Relaxed structures: amorphous Ga0.9Hf0.1O1.13N0.28 on GaN

The learned potential PET-MAD made the insulator by melting and quenching. DFT then relaxed each cell, the stacks only partly.

A periodic stack with two interfaces, and hydrogen caps where the channel is cut (Ga169H18Hf5N137O67), relaxed in r2SCAN:
396
Lattice="9.5674 5.5237 0 -9.5674 5.5237 0 0 0 46.4087" pbc="T T T"
Ga -1.592 2.721 0.001
Ga -4.754 2.751 0.002
Ga 0.013 5.538 0.027
Ga 3.184 5.547 0.038
Ga -1.595 8.26 0.016
Ga -0.023 11.021 0.006
Ga -6.354 5.525 0.073
Ga -4.775 8.279 0.076
N 0.003 1.822 0.604
N -7.983 4.617 0.623
N -4.741 4.605 0.645
N -1.574 4.579 0.602
N 1.591 4.574 0.591
N 0.038 7.399 0.617
N 3.171 7.412 0.636
N -1.627 10.106 0.631
N 3.173 1.838 0.675
N 4.755 4.62 0.683
N -3.153 7.323 0.681
N 6.391 7.343 0.666
Ga 0.003 1.841 2.576
Ga 3.184 1.844 2.603
Ga -4.771 4.604 2.593
Ga -1.596 4.6 2.579
Ga 1.597 4.594 2.574
Ga 4.781 4.609 2.611
Ga 7.963 4.6 2.587
Ga -3.182 7.355 2.607
Ga 0.01 7.378 2.579
Ga 3.183 7.379 2.58
Ga 6.378 7.36 2.599
Ga 1.591 10.122 2.586
N 0 0 3.237
N -4.784 2.762 3.237
N -1.595 2.762 3.237
N 1.595 2.762 3.237
N 4.784 2.762 3.237
N -6.378 5.524 3.237
N -3.189 5.524 3.237
N 0 5.524 3.237
N 3.189 5.524 3.237
N 6.378 5.524 3.237
N -1.595 8.286 3.237
N 1.595 8.286 3.237
Ga 0 0 5.194
Ga -4.784 2.762 5.194
Ga -1.595 2.762 5.194
Ga 1.595 2.762 5.194
Ga 4.784 2.762 5.194
Ga -6.378 5.524 5.194
Ga -3.189 5.524 5.194
Ga 0 5.524 5.194
Ga 3.189 5.524 5.194
Ga 6.378 5.524 5.194
Ga -1.595 8.286 5.194
Ga 1.595 8.286 5.194
N -3.189 1.841 5.834
N 0 1.841 5.834
N 3.189 1.841 5.834
N -7.973 4.603 5.834
N -4.784 4.603 5.834
N -1.595 4.603 5.834
N 1.595 4.603 5.834
N 4.784 4.603 5.834
N 7.973 4.603 5.834
N -3.189 7.365 5.834
N 0 7.365 5.834
N 3.189 7.365 5.834
Ga -3.189 1.841 7.792
Ga 0 1.841 7.792
Ga 3.189 1.841 7.792
Ga -7.973 4.603 7.792
Ga -4.784 4.603 7.792
Ga -1.595 4.603 7.792
Ga 1.595 4.603 7.792
Ga 4.784 4.603 7.792
Ga 7.973 4.603 7.792
Ga -3.189 7.365 7.792
Ga 0 7.365 7.792
Ga 3.189 7.365 7.792
N 0 0 8.432
N -4.784 2.762 8.432
N -1.595 2.762 8.432
N 1.595 2.762 8.432
N 4.784 2.762 8.432
N -6.378 5.524 8.432
N -3.189 5.524 8.432
N 0 5.524 8.432
N 3.189 5.524 8.432
N 6.378 5.524 8.432
N -1.595 8.286 8.432
N 1.595 8.286 8.432
Ga 0 0 10.389
Ga -4.784 2.762 10.389
Ga -1.595 2.762 10.389
Ga 1.595 2.762 10.389
Ga 4.784 2.762 10.389
Ga -6.378 5.524 10.389
Ga -3.189 5.524 10.389
Ga 0 5.524 10.389
Ga 3.189 5.524 10.389
Ga 6.378 5.524 10.389
Ga -1.595 8.286 10.389
Ga 1.595 8.286 10.389
N -3.189 1.841 11.029
N 0 1.841 11.029
N 3.189 1.841 11.029
N -7.973 4.603 11.029
N -4.784 4.603 11.029
N -1.595 4.603 11.029
N 1.595 4.603 11.029
N 4.784 4.603 11.029
N 7.973 4.603 11.029
N -3.189 7.365 11.029
N 0 7.365 11.029
N 3.189 7.365 11.029
H -3.189 1.841 12.049
H 0 1.841 12.049
H 3.189 1.841 12.049
H -7.973 4.603 12.049
H -1.595 4.603 12.049
H 4.784 4.603 12.049
H -3.189 7.365 12.049
H 0 7.365 12.049
H 3.189 7.365 12.049
H -3.189 1.841 16.009
H 0 1.841 16.009
H 3.189 1.841 16.009
H -7.973 4.603 16.009
H -1.595 4.603 16.009
H 4.784 4.603 16.009
H -3.189 7.365 16.009
H 0 7.365 16.009
H 3.189 7.365 16.009
N -3.189 1.841 17.029
N 0 1.841 17.029
N 3.189 1.841 17.029
N -7.973 4.603 17.029
N -4.784 4.603 17.029
N -1.595 4.603 17.029
N 1.595 4.603 17.029
N 4.784 4.603 17.029
N 7.973 4.603 17.029
N -3.189 7.365 17.029
N 0 7.365 17.029
N 3.189 7.365 17.029
Ga 0 0 17.669
Ga -4.784 2.762 17.669
Ga -1.595 2.762 17.669
Ga 1.595 2.762 17.669
Ga 4.784 2.762 17.669
Ga -6.378 5.524 17.669
Ga -3.189 5.524 17.669
Ga 0 5.524 17.669
Ga 3.189 5.524 17.669
Ga 6.378 5.524 17.669
Ga -1.595 8.286 17.669
Ga 1.595 8.286 17.669
N 0 0 19.626
N -4.784 2.762 19.626
N -1.595 2.762 19.626
N 1.595 2.762 19.626
N 4.784 2.762 19.626
N -6.378 5.524 19.626
N -3.189 5.524 19.626
N 0 5.524 19.626
N 3.189 5.524 19.626
N 6.378 5.524 19.626
N -1.595 8.286 19.626
N 1.595 8.286 19.626
Ga -3.189 1.841 20.266
Ga 0 1.841 20.266
Ga 3.189 1.841 20.266
Ga -7.973 4.603 20.266
Ga -4.784 4.603 20.266
Ga -1.595 4.603 20.266
Ga 1.595 4.603 20.266
Ga 4.784 4.603 20.266
Ga 7.973 4.603 20.266
Ga -3.189 7.365 20.266
Ga 0 7.365 20.266
Ga 3.189 7.365 20.266
N -3.189 1.841 22.223
N 0 1.841 22.223
N 3.189 1.841 22.223
N -7.973 4.603 22.223
N -4.784 4.603 22.223
N -1.595 4.603 22.223
N 1.595 4.603 22.223
N 4.784 4.603 22.223
N 7.973 4.603 22.223
N -3.189 7.365 22.223
N 0 7.365 22.223
N 3.189 7.365 22.223
Ga 0 0 22.863
Ga -4.784 2.762 22.863
Ga -1.595 2.762 22.863
Ga 1.595 2.762 22.863
Ga 4.784 2.762 22.863
Ga -6.378 5.524 22.863
Ga -3.189 5.524 22.863
Ga 0 5.524 22.863
Ga 3.189 5.524 22.863
Ga 6.378 5.524 22.863
Ga -1.595 8.286 22.863
Ga 1.595 8.286 22.863
N 0 0 24.82
N -4.784 2.762 24.82
N -1.595 2.762 24.82
N 1.595 2.762 24.82
N 4.784 2.762 24.82
N -6.378 5.524 24.82
N -3.189 5.524 24.82
N 0 5.524 24.82
N 3.189 5.524 24.82
N 6.378 5.524 24.82
N -1.595 8.286 24.82
N 1.595 8.286 24.82
Ga 0.01 1.849 25.484
Ga 3.174 1.848 25.494
Ga -7.967 4.604 25.46
Ga -4.791 4.613 25.461
Ga -1.588 4.597 25.455
Ga 1.607 4.598 25.493
Ga 4.784 4.609 25.474
Ga 7.97 4.602 25.458
Ga -3.192 7.368 25.463
Ga 0 7.37 25.459
Ga 3.19 7.358 25.469
Ga 6.369 7.359 25.464
N -7.955 4.606 27.41
N -1.564 4.573 27.402
N 1.623 4.614 27.446
N 4.795 4.605 27.404
N -4.803 4.652 27.404
N -3.193 7.362 27.417
N 0.007 7.384 27.418
N 3.189 7.365 27.421
N 6.335 7.353 27.409
N -1.583 10.11 27.396
N 0.012 1.845 27.454
N 3.133 1.873 27.451
Ga -1.62 2.716 28.018
Ga -4.81 2.803 28.015
Ga 4.757 2.761 28.026
Ga -3.177 5.516 28.01
Ga 0.02 5.529 28.003
Ga -1.603 8.279 28.043
Ga 1.615 8.299 28.018
Ga 0.01 11.032 27.994
Ga 3.237 5.522 28.139
Ga 6.389 5.495 28.097
Ga -6.391 5.574 28.099
Ga 1.565 2.812 28.229
O -2.885 5.303 29.805
O -1.855 2.414 29.86
O 4.724 2.778 29.854
O -4.901 3.139 29.853
O -6.63 5.586 29.944
O 0.143 5.714 29.869
O -1.604 8.165 29.94
O 1.691 8.328 29.947
O -0.012 10.937 29.87
N 6.517 5.285 29.979
N 3.278 5.56 30.056
N 1.514 2.904 30.193
Ga 1.749 6.511 30.727
Ga 8.024 6.151 30.798
Ga 4.967 5.853 30.943
Ga -3.298 8.908 30.875
Ga 3.328 3.505 30.998
Hf -3.081 3.605 30.958
Ga -1.589 6.427 30.951
Ga 0.091 9.249 30.983
Ga 1.457 1.096 31.131
Hf -6.325 3.983 31.159
Ga 0.344 4.151 31.189
N -1.404 4.655 31.825
O -8.072 4.786 31.909
O -3.102 7.226 31.907
O 0.093 7.604 31.924
O -0.391 1.588 32.005
N 4.904 4.241 32.042
O 5.696 7.293 31.996
O -1.37 10.025 32
O -4.569 4.557 32.057
O 1.432 5.391 32.219
O 2.696 2.052 32.305
O 2.965 7.792 32.52
Ga -4.143 6.128 33.013
Ga 4.589 7.269 33.51
Hf 1.236 7.112 33.623
Ga -1.362 4.722 33.697
Ga -0.859 9.824 33.745
Ga -0.702 1.968 33.8
Ga 5.467 4.106 33.82
O 0.172 3.602 34.025
O -5.715 5.755 34.02
Ga 2.906 1.838 34.098
O -2.286 2.986 34.116
O -2.854 5.801 34.297
O -0.4 6.228 34.421
O -2.354 8.9 34.387
O 4.616 2.68 34.613
O 5.07 5.752 34.578
O 0.499 8.873 34.641
O -0.456 0.361 34.66
O 2.317 5.901 34.877
Ga -1.86 7.213 35.096
N 4.375 8.18 35.16
Ga 1.291 4.406 35.304
Ga -5.706 4.502 35.427
N 2.12 2.623 35.64
Ga -3.384 3.107 35.602
Ga 3.97 6.317 36.216
Ga 3.879 2.912 36.313
O -7.129 5.136 36.286
O -4.106 4.71 36.409
Hf 0.558 10.356 36.37
O -2.422 2.614 37.042
N -1.771 6.947 37
N 0.487 4.463 37.053
O 3.871 4.514 37.125
O -1.473 10.011 37.093
Ga 0.949 2.587 37.272
O -0.006 1.039 37.413
Ga -3.485 6.134 37.422
O 5.523 6.232 37.534
O 2.594 6.812 37.472
O -4.964 7.213 37.49
O 0.852 8.928 37.822
Ga -0.874 5.399 38.034
Hf 7.481 6.258 37.982
Ga -1.031 8.444 37.957
Ga 1.859 5.179 38.4
Ga -3.415 3.297 38.561
O 2.07 3.016 38.67
O -2.645 5.004 38.67
Ga 2.602 8.228 38.684
Ga 4.905 4.889 38.794
Ga -6.039 7.5 39.04
N -5.124 3.089 39.278
O -2.07 2.218 39.467
N 0.258 5.754 39.55
O 6.722 5.107 39.553
O 3.312 5.446 39.614
O -6.46 5.869 39.625
O 4.74 3.194 39.743
O -1.335 8.382 39.74
O 1.884 7.864 40.382
Ga 0.023 7.514 40.684
Ga -1.971 9.732 41.001
Ga -4.873 3.293 41.099
Ga -1.639 2.249 41.229
Ga 2.986 6.337 41.163
Ga 0.047 4.883 41.253
Ga -6.683 5.909 41.385
Ga 4.474 3.437 41.566
N -0.122 3.14 41.818
O -3.128 3.245 41.936
O -1.083 6.288 41.933
O -0.395 9.035 41.944
O 7.817 6.051 41.981
N 3.179 2.144 42.133
O 4.256 5.153 42.145
O -3.254 8.853 42.073
O -5.634 4.611 42.176
O 1.512 5.795 42.161
O 3.866 7.563 42.27
O -8.28 5.824 42.374
Ga 1.25 2.262 42.651
Ga 0.584 9.835 43.258
Ga 4.664 6.33 43.614
Ga -1.504 6.462 43.686
Ga -3.098 3.561 43.774
Ga -6.117 3.717 43.769
Ga 7.81 6.252 43.816
Ga 1.581 6.598 43.807
Ga -3.303 9.087 43.903
Ga -6.052 7.239 43.968
N 1.684 8.51 44.253
O -2.807 5.305 44.45
O 1.766 2.407 44.502
O -1.699 2.499 44.511
N -4.647 2.748 44.516
N 6.229 5.433 44.458
O -1.74 8.13 44.532
O 9.267 5.363 44.558
O -6.25 5.468 44.636
O 0.052 5.849 44.59
O 3.098 5.862 44.615
N -4.682 8.172 44.665
Ga 1.6 2.722 46.329
Ga 1.608 8.349 46.285
Ga -3.17 5.523 46.363
Ga 6.327 5.512 46.4

A periodic stack with two interfaces, and hydrogen caps where the channel is cut (Ga169H18Hf5N137O67), relaxed in r2SCAN:
396
Lattice="9.5674 5.5237 0 -9.5674 5.5237 0 0 0 46.7054" pbc="T T T"
Ga 1.611 2.708 0.034
Ga -6.367 5.496 0.024
Ga 6.372 5.505 0.017
Ga -0.031 10.988 0.033
Ga -3.211 5.5 0.067
Ga 3.162 5.513 0.09
Ga 4.744 8.277 0.13
N -1.609 4.548 0.62
N 1.542 4.575 0.593
N 4.782 4.572 0.625
N -6.363 7.348 0.637
N -0.084 7.321 0.558
N 6.378 7.358 0.629
N 1.587 10.084 0.592
N 0.013 1.788 0.655
N -4.799 4.593 0.708
N 7.94 4.583 0.68
N -3.252 7.323 0.686
N 3.145 7.348 0.706
Ga -0.017 7.356 2.541
Ga -3.183 1.841 2.594
Ga 0.002 1.833 2.6
Ga -4.785 4.609 2.626
Ga -1.591 4.598 2.578
Ga 1.578 4.602 2.571
Ga 4.789 4.593 2.585
Ga -6.369 7.366 2.585
Ga -3.201 7.365 2.603
Ga 3.177 7.367 2.623
Ga -1.6 10.121 2.605
Ga 1.595 10.118 2.571
N 0 0 3.237
N -4.784 2.762 3.237
N -1.595 2.762 3.237
N 1.595 2.762 3.237
N 4.784 2.762 3.237
N -6.378 5.524 3.237
N -3.189 5.524 3.237
N 0 5.524 3.237
N 3.189 5.524 3.237
N 6.378 5.524 3.237
N -1.595 8.286 3.237
N 1.595 8.286 3.237
Ga 0 0 5.194
Ga -4.784 2.762 5.194
Ga -1.595 2.762 5.194
Ga 1.595 2.762 5.194
Ga 4.784 2.762 5.194
Ga -6.378 5.524 5.194
Ga -3.189 5.524 5.194
Ga 0 5.524 5.194
Ga 3.189 5.524 5.194
Ga 6.378 5.524 5.194
Ga -1.595 8.286 5.194
Ga 1.595 8.286 5.194
N -3.189 1.841 5.835
N 0 1.841 5.835
N 3.189 1.841 5.835
N -7.973 4.603 5.835
N -4.784 4.603 5.835
N -1.595 4.603 5.835
N 1.595 4.603 5.835
N 4.784 4.603 5.835
N 7.973 4.603 5.835
N -3.189 7.365 5.835
N 0 7.365 5.835
N 3.189 7.365 5.835
Ga -3.189 1.841 7.792
Ga 0 1.841 7.792
Ga 3.189 1.841 7.792
Ga -7.973 4.603 7.792
Ga -4.784 4.603 7.792
Ga -1.595 4.603 7.792
Ga 1.595 4.603 7.792
Ga 4.784 4.603 7.792
Ga 7.973 4.603 7.792
Ga -3.189 7.365 7.792
Ga 0 7.365 7.792
Ga 3.189 7.365 7.792
N 0 0 8.432
N -4.784 2.762 8.432
N -1.595 2.762 8.432
N 1.595 2.762 8.432
N 4.784 2.762 8.432
N -6.378 5.524 8.432
N -3.189 5.524 8.432
N 0 5.524 8.432
N 3.189 5.524 8.432
N 6.378 5.524 8.432
N -1.595 8.286 8.432
N 1.595 8.286 8.432
Ga 0 0 10.389
Ga -4.784 2.762 10.389
Ga -1.595 2.762 10.389
Ga 1.595 2.762 10.389
Ga 4.784 2.762 10.389
Ga -6.378 5.524 10.389
Ga -3.189 5.524 10.389
Ga 0 5.524 10.389
Ga 3.189 5.524 10.389
Ga 6.378 5.524 10.389
Ga -1.595 8.286 10.389
Ga 1.595 8.286 10.389
N -3.189 1.841 11.029
N 0 1.841 11.029
N 3.189 1.841 11.029
N -7.973 4.603 11.029
N -4.784 4.603 11.029
N -1.595 4.603 11.029
N 1.595 4.603 11.029
N 4.784 4.603 11.029
N 7.973 4.603 11.029
N -3.189 7.365 11.029
N 0 7.365 11.029
N 3.189 7.365 11.029
H -3.189 1.841 12.049
H 0 1.841 12.049
H 3.189 1.841 12.049
H -7.973 4.603 12.049
H -1.595 4.603 12.049
H 4.784 4.603 12.049
H -3.189 7.365 12.049
H 0 7.365 12.049
H 3.189 7.365 12.049
H -3.189 1.841 16.009
H 0 1.841 16.009
H 3.189 1.841 16.009
H -7.973 4.603 16.009
H -1.595 4.603 16.009
H 4.784 4.603 16.009
H -3.189 7.365 16.009
H 0 7.365 16.009
H 3.189 7.365 16.009
N -3.189 1.841 17.029
N 0 1.841 17.029
N 3.189 1.841 17.029
N -7.973 4.603 17.029
N -4.784 4.603 17.029
N -1.595 4.603 17.029
N 1.595 4.603 17.029
N 4.784 4.603 17.029
N 7.973 4.603 17.029
N -3.189 7.365 17.029
N 0 7.365 17.029
N 3.189 7.365 17.029
Ga 0 0 17.669
Ga -4.784 2.762 17.669
Ga -1.595 2.762 17.669
Ga 1.595 2.762 17.669
Ga 4.784 2.762 17.669
Ga -6.378 5.524 17.669
Ga -3.189 5.524 17.669
Ga 0 5.524 17.669
Ga 3.189 5.524 17.669
Ga 6.378 5.524 17.669
Ga -1.595 8.286 17.669
Ga 1.595 8.286 17.669
N 0 0 19.626
N -4.784 2.762 19.626
N -1.595 2.762 19.626
N 1.595 2.762 19.626
N 4.784 2.762 19.626
N -6.378 5.524 19.626
N -3.189 5.524 19.626
N 0 5.524 19.626
N 3.189 5.524 19.626
N 6.378 5.524 19.626
N -1.595 8.286 19.626
N 1.595 8.286 19.626
Ga -3.189 1.841 20.266
Ga 0 1.841 20.266
Ga 3.189 1.841 20.266
Ga -7.973 4.603 20.266
Ga -4.784 4.603 20.266
Ga -1.595 4.603 20.266
Ga 1.595 4.603 20.266
Ga 4.784 4.603 20.266
Ga 7.973 4.603 20.266
Ga -3.189 7.365 20.266
Ga 0 7.365 20.266
Ga 3.189 7.365 20.266
N -3.189 1.841 22.223
N 0 1.841 22.223
N 3.189 1.841 22.223
N -7.973 4.603 22.223
N -4.784 4.603 22.223
N -1.595 4.603 22.223
N 1.595 4.603 22.223
N 4.784 4.603 22.223
N 7.973 4.603 22.223
N -3.189 7.365 22.223
N 0 7.365 22.223
N 3.189 7.365 22.223
Ga 0 0 22.863
Ga -4.784 2.762 22.863
Ga -1.595 2.762 22.863
Ga 1.595 2.762 22.863
Ga 4.784 2.762 22.863
Ga -6.378 5.524 22.863
Ga -3.189 5.524 22.863
Ga 0 5.524 22.863
Ga 3.189 5.524 22.863
Ga 6.378 5.524 22.863
Ga -1.595 8.286 22.863
Ga 1.595 8.286 22.863
N 0 0 24.82
N -4.784 2.762 24.82
N -1.595 2.762 24.82
N 1.595 2.762 24.82
N 4.784 2.762 24.82
N -6.378 5.524 24.82
N -3.189 5.524 24.82
N 0 5.524 24.82
N 3.189 5.524 24.82
N 6.378 5.524 24.82
N -1.595 8.286 24.82
N 1.595 8.286 24.82
Ga 7.973 4.616 25.439
Ga -3.193 7.363 25.447
Ga -3.181 1.851 25.48
Ga 0.002 1.862 25.507
Ga 3.186 1.853 25.479
Ga -7.967 4.606 25.455
Ga -4.78 4.607 25.484
Ga -1.596 4.596 25.45
Ga 1.603 4.595 25.455
Ga 4.786 4.605 25.468
Ga 0.011 7.37 25.459
Ga 3.191 7.369 25.465
N -3.164 1.89 27.435
N 3.21 1.878 27.417
N -7.938 4.636 27.406
N -1.577 4.611 27.376
N 1.623 4.615 27.37
N 4.808 4.629 27.417
N 7.997 4.658 27.373
N -3.161 7.372 27.381
N 0.043 7.406 27.436
N 3.202 7.409 27.418
N 0.015 1.897 27.489
N -4.755 4.631 27.473
Ga 0.024 5.525 27.949
Ga -1.575 8.331 27.945
Ga 0.034 0.042 27.994
Ga 3.186 5.548 28.029
Ga -6.353 5.578 28.042
Ga 6.402 5.567 28.043
Ga -4.745 8.296 28.049
Ga -4.766 2.785 28.067
Ga -3.126 5.534 28.051
Ga 1.628 8.339 28.072
Ga -1.577 2.827 28.161
Ga 1.63 2.814 28.206
O 0.078 5.296 29.753
O -1.724 8.499 29.778
N 3.198 5.619 29.946
O -6.518 5.723 29.908
O -2.834 5.706 29.88
O 0.06 10.798 29.85
O -1.859 3.02 30.012
N 6.439 5.608 29.99
O 4.788 8.141 29.961
N -4.652 8.284 29.995
O 1.922 8.549 29.975
N 1.788 2.908 30.078
Ga 4.803 4.648 30.548
Ga 8.009 4.666 30.569
Ga -3.057 7.423 30.562
Ga -3.185 1.907 30.67
Ga 3.255 1.956 30.686
Ga 1.652 4.671 30.665
Ga -7.908 4.768 30.694
Ga 3.222 7.373 30.675
Hf -1.283 5.097 31.281
O -1.97 6.899 31.989
O 0.769 5.373 32.182
O 4.471 4.582 32.308
O -1.278 9.966 32.313
O -7.934 5.271 32.438
O 3.186 7.188 32.497
O 6.157 7.176 32.511
O -5.918 7.301 32.455
O -1.824 3.942 32.696
O 0.442 8.131 33.225
Ga -1.918 2.339 33.45
Ga 1.555 6.7 33.383
Ga 4.655 6.777 33.644
Hf -1.47 8.192 33.602
Ga 0.105 10.618 33.569
O -0.335 1.457 33.816
Hf 4.205 3.315 33.784
Ga -6.867 6.214 33.77
O -3.528 7.981 33.944
O 2.282 2.433 34.527
O 4.594 5.248 34.695
O -5.304 5.764 34.652
O -1.217 9.926 34.775
O 4.181 8.053 34.935
O -8.141 5.264 35
O -2.648 1.931 35.12
O -1.489 6.728 35.09
N 1.765 6.295 35.2
Ga 0.579 2.352 35.354
O -0.585 3.875 35.532
Ga -5.279 4.239 35.704
Ga 7.728 5.861 35.705
Hf -3.538 6.817 35.701
O 4.593 2.985 35.814
Ga 0.085 5.691 35.792
O -3.449 4.766 35.995
Ga -2.25 3.392 36.286
Ga 3.008 7.306 36.314
O -0.445 1.13 36.637
Ga 4.725 4.824 36.556
Ga 1.249 10.068 36.743
O 6.57 4.98 36.789
Ga 3.238 2.367 36.988
N 2.983 9.197 37.043
O 1.457 2.724 37.071
O -5.208 6.46 37.281
O -0.249 9.142 37.435
O 0.172 5.854 37.594
N 4.024 6.275 37.609
N -2.596 7.587 37.642
O -2.81 2.834 37.894
Ga -2.054 9.471 38.022
O 3.847 3.729 38.055
Ga 0.501 1.597 38.208
O -7.835 5.742 38.198
Ga -0.692 7.295 38.172
Ga -6.285 4.637 38.742
Ga -4.003 6.85 38.688
Ga 2.904 5.105 38.893
Ga 5.432 6.511 38.953
Ga -3.167 3.837 39.42
N 6.988 5.089 39.477
N -4.547 5.213 39.609
O -0.355 2.022 39.772
O 2.348 6.61 39.881
O 1.716 3.874 40.006
O -1.601 4.718 39.99
N -0.563 7.759 39.996
O 4.423 5.241 40.221
O -4.251 7.84 40.242
N -3.421 2.181 40.31
O 2.347 9.495 40.277
Ga -1.793 1.037 40.439
Ga 1.221 7.963 40.53
Ga 5.827 4.042 40.599
Ga -0.073 3.872 40.69
Ga -1.416 6.426 40.964
Ga -4.551 6.217 41.42
Ga 2.372 3.018 41.54
Ga 3.235 6.121 41.489
Ga -7.051 5.092 41.806
O -0.297 5.389 42.05
N -6.342 6.948 42.084
Ga -3.645 2.224 42.184
O 0.571 2.924 42.251
N -2.833 6.479 42.31
O 7.558 6.594 42.324
O 1.809 7.223 42.258
O -5.354 4.555 42.379
O 6.091 3.954 42.459
O 3.15 4.424 42.469
O 0.901 10.46 42.492
N 4.463 6.764 42.795
O -3.036 3.663 43.138
O -0.643 8.091 43.081
Ga -2.488 8.092 43.295
Ga -1.994 5.15 43.525
Ga 0.498 6.609 43.472
Hf 4.743 4.817 43.792
Ga 0.51 9.383 43.851
Ga 0.243 3.401 44.004
Ga -6.415 7.242 44.018
Ga -4.648 4.502 44.083
Ga 7.959 6.297 44.071
Ga 3.23 7.459 44.097
N -0.246 5.193 44.608
N 1.52 8.029 44.747
O 4.368 2.966 44.762
O 6.336 5.716 44.85
O -1.19 2.431 44.854
O 1.655 2.53 44.855
O -3.294 5.479 44.932
O -6.123 5.632 44.877
O -0.318 10.74 44.888
O -5.1 2.993 45.034
O 3.317 5.73 44.986
O -2.489 8.506 45.049
Ga -0.069 5.474 46.553
Ga 1.555 8.214 46.64
Ga -4.768 8.264 46.621
Ga -1.573 2.712 46.698
Ga -1.709 8.275 46.668
